Relaxed structures: Fm-3m BaF2(111) on Pbca HfO2(010)

5 cells of BaF2(111) on 3 of HfO2(010), with [1-21] along [10-1]; the film is strained by +0.6% and −4.5% in the plane and +1.9% along its normal. The learned potential PET-MAD placed the film on the substrate, for up to three pairs of terminations. DFT then relaxed up to 6 Å on each side of the interface, with the rest of the substrate held and the rest of the film rigid, and the same atoms of each slab alone.

The interface (30 Ba, 60 F, 48 Hf and 96 O atoms), relaxed in r2SCAN+rVV10:
234
Lattice="5.037 5.2138 0 -10.074 5.2138 0 0 0 53.76" pbc="T T F"
O -2.98 3.417 6.605
O 2.057 3.417 6.605
O -5.501 4.408 6.607
O -0.464 4.408 6.607
O -2.98 8.63 6.605
O -5.501 9.621 6.607
Hf -1.346 2.945 7.613
Hf -8.902 4.876 7.612
Hf -3.865 4.876 7.612
Hf 1.172 4.876 7.612
Hf -6.383 8.159 7.613
Hf -1.346 8.159 7.613
O -0.033 1.41 8.421
O -7.588 6.411 8.42
O -2.551 6.411 8.42
O 2.486 6.411 8.42
O -5.07 6.624 8.421
O -0.033 6.624 8.421
O -7.517 3.921 9.033
O -4.999 3.901 9.034
O -2.48 3.921 9.033
O 0.038 3.9 9.034
O 2.557 3.92 9.033
O -4.999 9.114 9.034
Hf -3.766 2.375 9.868
Hf 1.271 2.375 9.868
Hf -6.284 5.445 9.868
Hf -1.247 5.445 9.868
Hf 3.79 5.445 9.868
Hf -3.766 7.589 9.868
O 0.634 0.657 10.811
O -1.885 1.951 10.812
O -4.403 5.871 10.811
O 0.634 5.871 10.811
O -6.922 7.165 10.812
O -1.885 7.165 10.812
O -4.382 3.249 11.627
O 0.655 3.249 11.627
O -6.901 4.573 11.627
O -1.864 4.573 11.627
O 3.173 4.573 11.627
O -4.382 8.463 11.627
Hf -1.23 2.79 12.568
Hf -8.786 5.031 12.568
Hf -3.749 5.031 12.568
Hf 1.288 5.031 12.568
Hf -6.267 8.004 12.568
Hf -1.23 8.004 12.568
O -0.012 1.242 13.482
O -2.531 1.365 13.482
O -5.049 6.456 13.482
O -0.012 6.456 13.482
O -7.568 6.579 13.482
O -2.531 6.578 13.482
O -2.506 3.849 13.95
O 2.531 3.849 13.95
O -5.025 3.972 13.95
O 0.012 3.972 13.95
O -2.506 9.063 13.95
O -5.025 9.185 13.95
Hf -3.807 2.424 14.864
Hf 1.23 2.424 14.864
Hf -6.325 5.397 14.864
Hf -1.288 5.397 14.864
Hf 3.749 5.397 14.864
Hf -3.807 7.638 14.864
O -0.662 1.962 15.798
O -8.218 5.859 15.798
O -3.181 5.859 15.798
O 1.856 5.859 15.798
O -5.699 7.176 15.798
O -0.662 7.176 15.798
O -3.181 3.252 16.618
O 1.856 3.252 16.618
O -5.699 4.569 16.618
O -0.662 4.569 16.618
O 4.375 4.569 16.618
O -3.181 8.466 16.618
Hf -1.288 2.79 17.552
Hf -8.844 5.031 17.552
Hf -3.807 5.031 17.552
Hf 1.23 5.031 17.552
Hf -6.325 8.004 17.552
Hf -1.288 8.004 17.552
O 0.012 1.365 18.465
O -7.543 6.456 18.465
O -2.506 6.456 18.465
O 2.531 6.456 18.465
O -5.025 6.579 18.465
O 0.012 6.578 18.465
O -5.049 3.849 18.934
O -0.012 3.849 18.934
O -7.568 3.972 18.934
O -2.531 3.972 18.934
O 2.506 3.972 18.934
O -5.049 9.063 18.934
Hf -3.749 2.424 19.848
Hf 1.288 2.424 19.848
Hf -6.267 5.397 19.848
Hf -1.23 5.397 19.848
Hf 3.807 5.397 19.848
Hf -3.749 7.638 19.848
O -1.841 1.973 20.781
O -4.368 5.847 20.774
O -9.408 5.854 20.775
O 0.654 5.857 20.786
O -6.899 7.17 20.802
O -1.861 7.175 20.782
O -4.379 3.249 21.607
O 0.632 3.258 21.582
O 3.161 4.547 21.6
O -6.906 4.559 21.599
O -1.863 4.58 21.619
O -4.379 8.47 21.601
Hf -8.784 5.03 22.53
Hf -3.75 5.024 22.538
Hf 1.259 4.963 22.531
Hf -1.265 8.025 22.534
Hf -1.223 2.85 22.55
Hf -6.267 8.014 22.564
O -2.522 1.341 23.35
O 0.017 1.324 23.392
O -7.541 6.534 23.443
O -4.993 6.476 23.385
O 0.004 6.476 23.424
O -2.499 6.543 23.452
O -5.042 3.972 23.921
O -5.041 9.266 23.918
O -2.528 3.838 24.045
O 2.51 3.847 23.964
O -0.006 4.002 23.962
O -2.525 9.042 23.964
Hf -3.861 2.324 24.712
Hf 3.721 5.538 24.676
Hf 1.318 2.269 24.945
Hf -6.308 5.445 24.853
Hf -1.305 5.518 24.906
Hf -3.858 7.605 24.853
O -5.67 7.193 25.607
O -0.328 1.555 25.879
O -7.92 5.931 25.924
O 2.19 6.241 25.863
O -0.365 7.038 25.907
O -2.954 6.177 25.959
F -0.861 4.401 26.565
F -5.513 4.604 26.62
F 1.886 3.227 26.671
F -3.922 8.727 26.656
Ba -1.861 7.989 28.003
Ba -5.857 6.98 28.089
Ba 0.313 0.871 28.244
Ba 1.323 5.224 28.166
Ba -2.693 3.825 28.265
F 3.717 4.129 28.88
F -7.445 5.164 29.044
F -3.504 6.201 29.027
F 0.397 7.539 29.004
F -0.175 3.378 29.057
F -2.026 1.567 29.281
F -1.774 8.071 30.74
F -2.759 4.017 30.812
F -5.792 7.082 30.779
F 0.361 0.783 30.865
F 1.245 4.989 30.854
Ba -0.415 3.179 31.718
Ba 3.607 4.287 31.692
Ba 0.622 7.375 31.721
Ba -7.421 5.272 31.766
Ba -3.436 6.365 31.765
F -2.082 1.436 32.675
F 1.948 2.479 32.675
F -5.104 4.564 32.675
F -1.074 5.607 32.675
F -4.097 8.735 32.675
F -0.398 3.232 34.426
F 3.632 4.275 34.426
F -7.45 5.318 34.426
F -3.42 6.36 34.426
F 0.61 7.403 34.426
Ba -2.079 1.465 35.361
Ba 1.951 2.508 35.361
Ba -5.101 4.593 35.361
Ba -1.072 5.636 35.361
Ba -4.094 8.764 35.361
F 0.269 0.741 36.296
F -2.753 3.869 36.296
F 1.276 4.912 36.296
F -5.776 6.998 36.296
F -1.746 8.04 36.296
F -2.077 1.494 38.047
F 1.953 2.537 38.047
F -5.099 4.622 38.047
F -1.069 5.665 38.047
F -4.092 8.793 38.047
Ba 0.272 0.77 38.982
Ba -2.751 3.898 38.982
Ba 1.279 4.941 38.982
Ba -5.773 7.026 38.982
Ba -1.743 8.069 38.982
F -0.403 3.174 39.916
F 3.627 4.217 39.916
F -7.455 5.26 39.916
F -3.425 6.302 39.916
F 0.605 7.345 39.916
F 0.274 0.799 41.668
F -2.748 3.927 41.668
F 1.281 4.97 41.668
F -5.771 7.056 41.668
F -1.741 8.098 41.668
Ba -0.397 3.193 42.615
Ba 3.632 4.235 42.615
Ba -7.449 5.278 42.615
Ba -3.42 6.321 42.615
Ba 0.61 7.364 42.615
F -2.082 1.415 43.568
F 1.948 2.458 43.568
F -5.104 4.543 43.568
F -1.074 5.586 43.568
F -4.096 8.714 43.568
F -0.397 3.214 45.275
F 3.632 4.257 45.275
F -7.449 5.3 45.275
F -3.42 6.343 45.275
F 0.61 7.385 45.275
Ba -2.077 1.444 46.233
Ba 1.953 2.487 46.233
Ba -5.099 4.572 46.233
Ba -1.07 5.615 46.233
Ba -4.092 8.743 46.233
F 0.27 0.72 47.118
F -2.753 3.848 47.118
F 1.277 4.891 47.118
F -5.775 6.976 47.118
F -1.745 8.019 47.118

The strained slab of Fm-3m BaF2(111) alone (30 Ba and 60 F atoms), relaxed in r2SCAN+rVV10:
90
Lattice="5.037 5.2138 0 -10.074 5.2138 0 0 0 33.6" pbc="T T F"
F -2.079 1.519 6.855
F 1.952 2.564 6.856
F -5.1 4.651 6.854
F -1.07 5.691 6.855
F -4.093 8.822 6.856
Ba 0.268 0.799 7.739
Ba -2.754 3.926 7.739
Ba 1.275 4.969 7.739
Ba -5.776 7.055 7.739
Ba -1.745 8.098 7.74
F -0.404 3.196 8.695
F 3.626 4.24 8.697
F -7.454 5.284 8.696
F -3.426 6.325 8.698
F 0.601 7.369 8.694
F 0.275 0.824 10.403
F -2.748 3.953 10.403
F 1.28 4.996 10.401
F -5.771 7.081 10.402
F -1.739 8.125 10.404
Ba -0.4 3.218 11.358
Ba 3.63 4.26 11.356
Ba -7.45 5.303 11.357
Ba -3.423 6.346 11.357
Ba 0.607 7.389 11.356
F -2.079 1.441 12.303
F 1.95 2.483 12.303
F -5.102 4.569 12.303
F -1.072 5.612 12.303
F -4.094 8.74 12.303
F -0.396 3.237 14.054
F 3.634 4.279 14.054
F -7.447 5.322 14.054
F -3.418 6.365 14.054
F 0.612 7.408 14.054
Ba -2.077 1.47 14.989
Ba 1.953 2.512 14.989
Ba -5.099 4.598 14.989
Ba -1.069 5.64 14.989
Ba -4.091 8.769 14.989
F 0.271 0.745 15.923
F -2.751 3.874 15.923
F 1.279 4.916 15.923
F -5.773 7.002 15.923
F -1.744 8.045 15.923
F -2.075 1.499 17.675
F 1.955 2.541 17.675
F -5.097 4.627 17.675
F -1.067 5.67 17.675
F -4.089 8.798 17.675
Ba 0.274 0.774 18.61
Ba -2.748 3.903 18.61
Ba 1.281 4.945 18.61
Ba -5.771 7.031 18.61
Ba -1.741 8.074 18.61
F -0.4 3.179 19.544
F 3.629 4.221 19.544
F -7.452 5.264 19.544
F -3.422 6.307 19.544
F 0.607 7.35 19.544
F 0.276 0.804 21.296
F -2.746 3.932 21.296
F 1.284 4.975 21.296
F -5.768 7.06 21.296
F -1.739 8.103 21.296
Ba -0.395 3.197 22.243
Ba 3.635 4.24 22.243
Ba -7.447 5.283 22.243
Ba -3.417 6.326 22.243
Ba 0.612 7.368 22.243
F -2.079 1.42 23.196
F 1.95 2.462 23.196
F -5.102 4.548 23.196
F -1.072 5.591 23.196
F -4.094 8.719 23.196
F -0.395 3.219 24.903
F 3.635 4.262 24.903
F -7.447 5.304 24.903
F -3.417 6.347 24.903
F 0.613 7.39 24.903
Ba -2.075 1.448 25.861
Ba 1.955 2.491 25.861
Ba -5.097 4.577 25.861
Ba -1.067 5.619 25.861
Ba -4.089 8.748 25.861
F 0.272 0.724 26.746
F -2.75 3.853 26.746
F 1.279 4.895 26.746
F -5.772 6.981 26.746
F -1.743 8.024 26.746
